Relaxed structures: AlP0.25Sb0.75/AlSb on AlP0.25Sb0.75(001)

Each layer is strained to the substrate's lattice, and an alloy is one quasirandom cell.

Bulk AlP0.25Sb0.75, strained in its (001) plane (16 Al, 4 P and 12 Sb atoms), relaxed in r2SCAN+rVV10:
32
Lattice="8.4697 0 0 0 8.4697 0 0 0 11.9447" pbc="T T T"
Al 0.011 4.069 0.624
Al 4.222 4.051 0.661
Al 0.137 0.159 0.753
Al 4.083 0.177 0.785
P 2.085 0.103 2.191
Sb 6.367 0.077 2.189
Sb 2.094 4.186 2.214
Sb 6.375 4.152 2.198
Al 2.102 6.532 3.525
Al 1.98 1.99 3.714
Al 6.356 6.357 3.652
Al 6.513 2.105 3.853
P 0.043 2.088 5.18
Sb 4.213 2.096 5.169
Sb 0.03 6.372 5.19
Sb 4.197 6.38 5.177
Al 0.004 0.17 6.624
Al 0.028 4.055 6.593
Al 4.215 4.209 6.724
Al 4.237 0.029 6.761
Sb 2.085 0.082 8.256
Sb 6.39 0.079 8.256
Sb 2.086 4.143 8.256
Sb 6.387 4.148 8.255
Al 2.092 6.348 9.671
Al 6.376 6.367 9.709
Al 2.116 2.11 9.957
Al 6.351 2.086 9.983
P 0.025 2.081 11.237
P 4.205 2.081 11.244
Sb 0.022 6.378 11.262
Sb 4.21 6.376 11.253

Bulk AlSb, strained in its (001) plane (AlSb), relaxed in r2SCAN+rVV10:
{"group": "I-4m2", "cell": {"a": 4.235, "c": 6.335}, "sites": [["Al", "2a", 0, 0, 0], ["Sb", "2d", 0, 0.5, 0.75]]}

A superlattice of the two layers (48 Al, 6 P and 42 Sb atoms), relaxed in r2SCAN:
96
Lattice="8.4697 0 0 0 8.4697 0 0 0 36.9225" pbc="T T T"
Al 0.008 4.244 0.632
Al 4.224 4.201 0.706
Al 0.154 8.469 0.789
Al 4.062 0.038 0.851
Sb 6.374 0.022 2.221
Sb 2.082 4.222 2.244
Sb 6.385 4.205 2.23
P 2.075 0.032 2.257
Al 2.097 6.509 3.63
Al 1.972 1.985 3.715
Al 6.52 2.103 3.835
Al 6.356 6.355 3.752
P 0.037 2.086 5.194
Sb 4.218 2.096 5.169
Sb 0.026 6.366 5.28
Sb 4.196 6.375 5.262
Al 0.025 4.035 6.641
Al 0.004 0.184 6.669
Al 4.236 0.049 6.801
Al 4.215 4.187 6.768
Sb 2.085 0.091 8.301
Sb 6.388 0.09 8.302
Sb 2.085 4.134 8.302
Sb 6.384 4.143 8.301
Al 2.092 6.349 9.712
Al 6.376 6.369 9.749
Al 2.115 2.111 10.009
Al 6.35 2.09 10.032
P 0.024 2.085 11.286
P 4.205 2.085 11.291
Sb 0.021 6.377 11.309
Sb 4.212 6.375 11.299
Al 0.011 4.066 12.622
Al 0.133 0.166 12.743
Al 4.223 4.047 12.657
Al 4.086 0.185 12.773
P 2.086 0.117 14.173
Sb 6.365 0.091 14.186
Sb 6.374 4.138 14.199
Sb 2.097 4.18 14.21
Al 2.103 6.543 15.484
Al 6.355 6.358 15.624
Al 1.983 1.987 15.725
Al 6.515 2.102 15.88
Sb 0.037 6.381 17.14
Sb 4.19 6.391 17.132
P 0.053 2.083 17.204
Sb 4.208 2.088 17.21
Al 0.01 0.139 18.624
Al 0.049 4.089 18.564
Al 4.191 4.252 18.703
Al 4.236 8.458 18.777
Sb 6.392 4.22 20.18
Sb 2.079 0.015 20.28
Sb 6.401 0.019 20.266
Sb 2.078 4.216 20.267
Al 6.357 2.141 21.832
Al 2.076 6.349 21.83
Al 6.399 6.332 21.795
Al 2.116 2.118 21.867
Sb 4.245 2.123 23.422
Sb 8.462 2.124 23.433
Sb 4.245 6.347 23.36
Sb 8.463 6.346 23.442
Al 8.466 0.003 25.009
Al 0 4.232 25.018
Al 4.237 4.25 24.986
Al 4.24 8.455 24.979
Sb 2.126 4.237 26.581
Sb 6.345 4.237 26.581
Sb 2.125 8.468 26.582
Sb 6.345 8.467 26.582
Al 2.121 2.122 28.169
Al 6.35 2.119 28.162
Al 2.118 6.348 28.17
Al 6.352 6.351 28.162
Sb 4.241 6.344 29.746
Sb 8.463 6.344 29.747
Sb 4.241 2.127 29.751
Sb 8.464 2.126 29.754
Al 4.256 4.237 31.346
Al 4.237 8.468 31.311
Al 8.467 8.464 31.322
Al 8.446 4.241 31.355
Sb 2.123 4.243 32.898
Sb 2.124 8.463 32.886
Sb 6.344 8.465 32.898
Sb 6.345 4.243 32.986
Al 2.117 2.115 34.455
Al 6.346 2.074 34.523
Al 2.14 6.356 34.48
Al 6.329 6.401 34.547
Sb 0.029 2.076 36.059
Sb 4.198 2.075 36.074
Sb 0.031 6.401 36.056
Sb 4.201 6.394 36.145
